Relaxed structures from a DFT study of Ti on Zr's site in ZrO2 (P21/c)

They can include metastable forms, forms that only their symmetry keeps from distorting, and reference structures, such as a clean host or a free molecule. Many lattices were held, and may come from another functional. Learned potentials proposed many of the starting structures, and made any amorphous part.

A supercell with the defect (96 O, 1 Ti and 47 Zr atoms, charge +1, net moment 1 μB), relaxed in HSE06:
144
Lattice="-4.2917 -10.4497 -5.2508 4.2917 -10.4497 5.2508 -11.1685 5.2249 5.2802" pbc="T T T"
Zr -3.402 -10.206 -3.731
O -4.956 -9.135 -2.72
O -4.492 -11.792 -2.495
O -4.487 -6.692 -2.435
O -2.62 -14.766 -1.84
O -7.777 -9.556 -1.823
O -2.66 -9.376 -1.79
O -2.614 -4.389 -1.782
Zr -6.077 -10.686 -1.525
Zr -6.034 -5.484 -1.503
Zr -3.814 -13.279 -1.095
Ti -3.924 -8.179 -1.121
Zr -8.971 -8.062 -1.076
O -2.257 -6.975 -0.858
O -2.102 -17.386 -0.775
O -7.262 -12.179 -0.781
O -2.126 -12.116 -0.768
O -7.266 -6.933 -0.764
O -12.418 -6.907 -0.732
O -5.344 -9.151 -0.186
O -0.228 -19.621 -0.114
O -5.369 -14.406 -0.121
O -0.23 -14.398 -0.121
O -10.539 -9.17 -0.093
O -0.257 -9.158 -0.124
O -10.527 -3.952 -0.106
O -5.376 -3.973 -0.105
O -0.202 -3.933 -0.132
O -4.942 -11.705 0.133
O -4.899 -6.524 0.123
O -10.083 -6.493 0.162
O -3.088 -8.72 0.716
O -3.038 -13.957 0.795
O -8.183 -8.753 0.8
O -13.347 -3.519 0.811
O -8.199 -3.513 0.812
O -3.049 -3.503 0.806
Zr -1.332 -18.075 1.125
Zr -6.493 -12.843 1.117
Zr -1.33 -12.848 1.112
Zr -1.353 -7.668 1.141
Zr -11.654 -7.597 1.149
Zr -6.483 -7.607 1.108
Zr -11.633 -2.395 1.115
Zr -6.488 -2.397 1.122
Zr -1.338 -2.388 1.103
Zr -4.225 -15.454 1.545
Zr 0.92 -15.477 1.538
Zr -9.398 -10.222 1.548
Zr -4.226 -10.227 1.517
Zr 0.918 -10.232 1.534
Zr -9.393 -5.001 1.548
Zr -4.249 -5.014 1.523
Zr 0.901 -5.003 1.525
Zr -4.252 0.221 1.538
O -2.529 -11.347 1.846
O -2.521 -6.129 1.775
O -2.533 -0.896 1.835
O -2.503 -16.568 1.851
O -7.697 -11.361 1.858
O -12.871 -6.087 1.917
O -7.692 -6.132 1.863
O -7.683 -0.899 1.859
O -0.626 -14.364 2.516
O -5.8 -14.338 2.512
O -10.962 -9.099 2.532
O -5.796 -9.114 2.485
O -0.662 -9.114 2.509
O -10.969 -3.879 2.533
O -5.812 -3.888 2.52
O -0.658 -3.886 2.497
O -5.815 1.345 2.521
O -5.353 -17.016 2.771
O -10.526 -11.789 2.783
O -5.353 -11.797 2.762
O -0.206 -11.808 2.759
O -10.534 -6.557 2.797
O -5.355 -6.567 2.758
O -0.207 -6.578 2.753
O -10.489 -1.341 2.768
O -5.36 -1.345 2.77
O -8.624 -14.765 3.43
O -3.459 -14.78 3.43
O 1.669 -9.561 3.426
O -8.627 -9.544 3.437
O -3.455 -9.529 3.395
O -8.635 -4.324 3.444
O -3.476 -4.345 3.415
O -8.63 0.916 3.43
Zr -6.914 -15.889 3.745
Zr -6.915 -10.675 3.737
Zr -1.768 -10.681 3.742
Zr -6.92 -5.447 3.748
Zr -1.761 -5.438 3.731
Zr -12.005 -0.143 3.706
Zr -12.084 -10.67 3.763
Zr -12.077 -5.434 3.776
Zr -6.92 -0.216 3.752
Zr -9.825 -13.282 4.177
Zr -4.662 -13.292 4.159
Zr 0.478 -13.291 4.17
Zr -9.831 -8.067 4.181
Zr -4.665 -8.058 4.151
Zr 0.486 -8.056 4.172
Zr -9.826 -2.833 4.173
Zr -4.676 -2.847 4.164
Zr -9.802 2.413 4.185
O 2.199 -12.186 4.448
O -8.123 -12.153 4.492
O -2.966 -12.158 4.482
O -8.128 -6.937 4.496
O -2.954 -6.936 4.457
O -8.141 -1.695 4.497
O -6.232 -9.175 5.135
O -1.081 -9.187 5.14
O -6.251 -3.952 5.151
O -10.94 -11.715 5.43
O -5.783 -11.717 5.389
O -0.627 -11.733 5.387
O -10.948 -6.48 5.406
O -5.786 -6.492 5.389
O -0.627 -6.494 5.39
O -11.056 -1.269 5.368
O -5.797 -1.269 5.399
O -10.942 3.979 5.407
O -3.895 -8.742 6.037
O -3.904 -3.526 6.048
O -9.066 -8.752 6.089
O 1.245 -8.734 6.06
O -9.084 -3.5 6.071
O -9.063 1.725 6.082
Zr -7.351 -7.611 6.364
Zr -2.193 -7.611 6.365
Zr -7.356 -2.387 6.381
Zr -5.08 -10.231 6.778
Zr -5.104 -5.002 6.797
O -8.532 -11.358 7.136
O -8.547 -6.12 7.112
O -3.403 -6.139 7.115
O -8.572 -0.901 7.118
O -6.678 -9.123 7.775
O -6.674 -3.884 7.783
O -6.22 -6.578 8.022
Zr -7.782 -5.447 9.005
